Relaxed structures: P63/mmc CuS(0001) on Im-3m W(100)

5 cells of CuS(0001) on 6 of W(100), with [1-100] along [001]; the film is strained by +0.9% and −2.9% in the plane and +0.5% along its normal. The learned potential PET-MAD placed the film on the substrate, for up to three pairs of terminations. DFT then relaxed up to 6 Å on each side of the interface, with the rest of the substrate held and the rest of the film rigid, and the same atoms of each slab alone.

The interface (30 Cu, 30 S and 48 W atoms), relaxed in r2SCAN+rVV10:
108
Lattice="-6.3177 0 0 -3.1589 -9.4765 0 0 0 40.32" pbc="T T F"
W -7.891 -7.898 6.649
W -4.732 -7.898 6.649
W -7.891 -4.739 6.649
W -4.732 -4.739 6.649
W -4.732 -1.58 6.649
W -1.573 -1.58 6.649
W -6.315 -6.317 8.044
W -3.156 -6.317 8.044
W -6.315 -3.158 8.044
W -3.156 -3.158 8.044
W -6.315 0.001 8.044
W -3.156 0.001 8.044
W -7.897 -7.897 9.694
W -4.738 -7.897 9.694
W -4.738 -4.738 9.694
W -1.579 -4.738 9.694
W -4.738 -1.579 9.694
W -1.579 -1.579 9.694
W -6.318 -6.318 11.238
W -3.159 -6.318 11.238
W -6.318 -3.159 11.238
W -3.159 -3.159 11.238
W -3.159 0 11.238
W 0 0 11.238
W -7.909 -7.897 12.838
W -4.752 -7.895 12.834
W -4.749 -4.739 12.838
W -1.593 -4.738 12.835
W -4.75 -1.581 12.837
W -1.593 -1.578 12.828
W -6.337 -6.318 14.379
W -3.179 -6.316 14.381
W -6.336 -3.158 14.367
W -3.183 -3.158 14.393
W -3.184 -0.001 14.391
W -0.018 -0.001 14.367
W -7.926 -7.893 16.008
W -4.764 -7.91 15.98
W -4.767 -4.742 16.007
W -1.605 -4.727 15.983
W -4.766 -1.579 16.016
W -1.647 -1.579 15.951
W -6.348 -6.401 17.476
W -3.192 -6.236 17.481
W -6.426 -3.093 17.465
W -0.098 -0.06 17.465
W -3.151 -3.145 17.586
W -3.155 -0.027 17.582
S -2.885 -1.577 19.416
S -6.117 -7.552 19.465
S -2.957 -5.07 19.464
S -3.024 -8.945 19.638
S -6.186 -3.668 19.642
Cu -0.673 -1.568 20.071
Cu -4.045 -6.951 20.175
Cu -7.201 -5.671 20.174
Cu -7.254 -9.344 20.292
Cu -4.097 -3.285 20.295
S -4.078 -7.193 22.42
S -7.236 -5.428 22.419
S -0.873 -1.571 22.352
S -7.237 -9.188 22.502
S -4.077 -3.436 22.504
Cu -3.096 -9.118 23.085
Cu -6.197 -7.292 23.126
Cu -3.036 -5.325 23.125
Cu -6.256 -3.495 23.088
Cu -2.972 -1.57 23.122
Cu -5.287 -9.152 25.527
S -3.139 -9.152 25.526
Cu -8.446 -7.257 25.527
S -6.297 -7.257 25.526
Cu -5.287 -5.362 25.527
S -3.139 -5.361 25.526
S -6.297 -3.466 25.526
Cu -2.129 -3.466 25.527
Cu -5.287 -1.571 25.527
S -3.139 -1.571 25.526
Cu -3.164 -9.151 27.854
Cu -6.323 -7.255 27.854
Cu -3.164 -5.36 27.854
Cu -6.323 -3.465 27.854
Cu -3.164 -1.57 27.854
S -7.342 -9.15 28.566
S -4.183 -7.255 28.566
S -7.341 -5.36 28.566
S -4.183 -3.464 28.566
S -1.024 -1.569 28.566
S -7.333 -9.158 30.66
S -4.174 -7.262 30.66
S -7.333 -5.367 30.66
S -4.174 -3.472 30.66
S -1.015 -1.576 30.66
Cu -5.189 -9.156 31.42
Cu -8.348 -7.26 31.42
Cu -5.189 -5.365 31.42
Cu -2.03 -3.47 31.42
Cu -5.189 -1.574 31.42
S -5.202 -9.16 33.697
Cu -3.053 -9.16 33.718
S -8.361 -7.265 33.697
Cu -6.212 -7.264 33.718
S -5.202 -5.37 33.697
Cu -3.053 -5.369 33.718
Cu -6.212 -3.474 33.718
S -2.043 -3.474 33.697
S -5.202 -1.579 33.697
Cu -3.053 -1.579 33.718

The strained slab of P63/mmc CuS(0001) alone (30 Cu and 30 S atoms), relaxed in r2SCAN+rVV10:
60
Lattice="-6.3177 0 0 -3.1589 -9.4765 0 0 0 26.88" pbc="T T F"
Cu -5.5 -9.151 6.643
Cu -8.659 -7.256 6.643
Cu -5.5 -5.361 6.643
Cu -2.341 -3.465 6.643
Cu -5.5 -1.57 6.643
S -7.653 -9.15 6.86
S -4.494 -7.255 6.86
S -7.653 -5.359 6.86
S -4.494 -3.464 6.86
S -1.335 -1.569 6.86
S -7.645 -9.147 9.03
S -4.486 -7.252 9.03
S -7.645 -5.357 9.03
S -4.486 -3.462 9.03
S -1.327 -1.566 9.03
Cu -3.478 -9.146 9.769
Cu -6.637 -7.251 9.769
Cu -3.478 -5.355 9.769
Cu -6.637 -3.46 9.769
Cu -3.478 -1.565 9.769
Cu -5.623 -9.146 12.055
S -3.474 -9.146 12.055
S -6.633 -7.25 12.055
Cu -2.464 -7.25 12.055
Cu -5.623 -5.355 12.055
S -3.474 -5.355 12.055
S -6.633 -3.46 12.055
Cu -2.464 -3.46 12.055
Cu -5.623 -1.564 12.055
S -3.474 -1.564 12.055
Cu -3.499 -9.144 14.382
Cu -6.658 -7.249 14.382
Cu -3.499 -5.354 14.382
Cu -6.658 -3.458 14.382
Cu -3.499 -1.563 14.382
S -7.677 -9.144 15.095
S -4.518 -7.249 15.095
S -7.677 -5.353 15.095
S -4.518 -3.458 15.095
S -1.359 -1.563 15.095
S -7.668 -9.151 17.189
S -4.51 -7.256 17.189
S -7.668 -5.361 17.189
S -4.51 -3.465 17.189
S -1.351 -1.57 17.189
Cu -5.524 -9.149 17.948
Cu -8.683 -7.254 17.948
Cu -5.524 -5.359 17.948
Cu -2.366 -3.463 17.948
Cu -5.524 -1.568 17.948
S -5.538 -9.154 20.225
Cu -3.389 -9.153 20.247
S -8.697 -7.258 20.225
Cu -6.548 -7.258 20.247
S -5.538 -5.363 20.225
Cu -3.389 -5.363 20.247
Cu -6.548 -3.467 20.247
S -2.379 -3.468 20.225
S -5.538 -1.573 20.225
Cu -3.389 -1.572 20.247

The interface (30 Cu, 30 S and 48 W atoms), relaxed in r2SCAN+rVV10:
108
Lattice="-6.3177 0 0 -3.1589 -9.4765 0 0 0 40.32" pbc="T T F"
W -7.891 -7.898 6.845
W -4.732 -7.898 6.845
W -7.891 -4.739 6.845
W -4.732 -4.739 6.845
W -4.732 -1.58 6.845
W -1.573 -1.58 6.845
W -6.315 -6.317 8.24
W -3.156 -6.317 8.24
W -6.315 -3.158 8.24
W -3.156 -3.158 8.24
W -6.315 0.001 8.24
W -3.156 0.001 8.24
W -7.897 -7.897 9.89
W -4.738 -7.897 9.89
W -4.738 -4.738 9.89
W -1.579 -4.738 9.89
W -4.738 -1.579 9.89
W -1.579 -1.579 9.89
W -6.318 -6.318 11.434
W -3.159 -6.318 11.434
W -6.318 -3.159 11.434
W -3.159 -3.159 11.434
W -3.159 0 11.434
W 0 0 11.434
W -7.894 -7.899 13.037
W -4.734 -7.896 13.023
W -7.894 -4.738 13.037
W -4.735 -4.739 13.036
W -4.734 -1.579 13.037
W -1.573 -1.579 13.023
W -6.312 -6.328 14.59
W -3.147 -6.316 14.567
W -6.305 -3.162 14.566
W -3.153 -3.151 14.591
W -6.302 0.001 14.569
W -3.163 -0.002 14.608
W -4.721 -7.91 16.152
W -7.905 -4.763 16.201
W -4.744 -4.712 16.198
W -1.561 -1.567 16.153
W -7.905 -7.921 16.253
W -4.745 -1.553 16.251
W -3.204 -6.263 17.638
W -6.364 -3.211 17.635
W -3.249 -9.474 17.73
W -6.201 -6.547 17.699
W -3.042 -2.927 17.698
W -2.992 0.001 17.93
Cu -7.83 -4.774 18.996
Cu -4.668 -4.694 18.991
Cu -8.093 -7.754 19.134
Cu -4.939 -1.725 19.135
S -6.004 -7.616 19.841
S -2.848 -1.85 19.837
S -3.074 -5.886 20.066
S -6.232 -3.59 20.067
S -5.856 0 20.122
Cu -4.861 -9.471 20.244
Cu -5.988 -7.595 22.176
Cu -2.827 -1.862 22.171
Cu -2.822 -5.678 22.311
Cu -5.98 -3.779 22.313
Cu -9.196 -9.465 22.356
S -7.016 -9.469 22.933
S -6.992 -5.689 22.923
S -3.832 -3.769 22.922
S -3.867 -7.559 22.956
S -0.707 -1.899 22.954
S -6.999 -9.467 25.042
S -3.841 -7.572 25.042
S -6.999 -5.676 25.042
S -3.841 -3.781 25.042
S -0.682 -1.886 25.042
Cu -4.86 -9.466 25.755
Cu -8.019 -7.571 25.755
Cu -4.86 -5.675 25.755
Cu -1.701 -3.78 25.755
Cu -4.86 -1.885 25.755
Cu -9.055 -9.467 28.081
S -4.886 -9.468 28.081
S -8.045 -7.572 28.081
Cu -5.896 -7.572 28.081
S -4.886 -5.677 28.081
Cu -2.737 -5.676 28.081
Cu -5.896 -3.781 28.081
S -1.728 -3.782 28.081
S -4.886 -1.886 28.081
Cu -2.737 -1.886 28.081
Cu -4.89 -9.463 30.39
Cu -8.049 -7.567 30.39
Cu -4.89 -5.672 30.39
Cu -1.731 -3.776 30.39
Cu -4.89 -1.881 30.39
S -7.036 -9.463 31.094
S -3.877 -7.568 31.094
S -7.036 -5.673 31.094
S -3.877 -3.777 31.094
S -0.718 -1.882 31.094
S -3.911 -7.595 33.279
S -7.069 -5.699 33.279
S -3.911 -3.804 33.279
S -0.752 -1.909 33.279
S -3.911 -0.013 33.279
Cu -6.061 -7.593 33.505
Cu -2.902 -5.698 33.505
Cu -6.061 -3.802 33.505
Cu -2.902 -1.907 33.505
Cu -6.061 -0.012 33.505

The strained slab of P63/mmc CuS(0001) alone (30 Cu and 30 S atoms), relaxed in r2SCAN+rVV10:
60
Lattice="-6.3177 0 0 -3.1589 -9.4765 0 0 0 26.88" pbc="T T F"
S -9.14 -9.451 6.648
S -5.981 -7.555 6.648
S -2.822 -5.66 6.648
S -5.981 -3.765 6.648
S -2.823 -1.869 6.648
Cu -4.966 -9.452 6.653
Cu -8.125 -7.557 6.656
Cu -4.966 -5.661 6.654
Cu -1.807 -3.766 6.655
Cu -4.966 -1.871 6.654
Cu -9.116 -9.454 8.918
Cu -5.958 -7.559 8.918
Cu -2.799 -5.663 8.918
Cu -5.958 -3.768 8.918
Cu -2.799 -1.873 8.918
S -6.98 -9.459 9.7
S -3.821 -7.564 9.7
S -6.981 -5.669 9.7
S -3.821 -3.774 9.7
S -0.663 -1.878 9.7
S -6.976 -9.454 11.791
S -3.817 -7.559 11.791
S -6.976 -5.664 11.791
S -3.817 -3.768 11.791
S -0.658 -1.873 11.791
Cu -4.837 -9.453 12.504
Cu -7.995 -7.558 12.504
Cu -4.837 -5.662 12.504
Cu -1.678 -3.767 12.504
Cu -4.837 -1.872 12.504
Cu -9.032 -9.454 14.83
S -4.863 -9.455 14.831
S -8.022 -7.559 14.831
Cu -5.873 -7.559 14.83
S -4.863 -5.664 14.831
Cu -2.714 -5.664 14.83
Cu -5.873 -3.768 14.83
S -1.704 -3.769 14.831
S -4.863 -1.874 14.831
Cu -2.714 -1.873 14.83
Cu -4.867 -9.45 17.14
Cu -8.026 -7.554 17.14
Cu -4.867 -5.659 17.14
Cu -1.708 -3.764 17.14
Cu -4.867 -1.868 17.14
S -7.013 -9.45 17.843
S -3.854 -7.555 17.843
S -7.013 -5.66 17.843
S -3.854 -3.764 17.843
S -0.695 -1.869 17.843
S -3.887 -7.582 20.029
S -7.046 -5.687 20.029
S -3.887 -3.791 20.029
S -0.728 -1.896 20.029
S -3.887 -0.001 20.029
Cu -9.197 -9.475 20.255
Cu -6.038 -7.58 20.255
Cu -2.879 -5.685 20.255
Cu -6.038 -3.789 20.255
Cu -2.879 -1.894 20.255
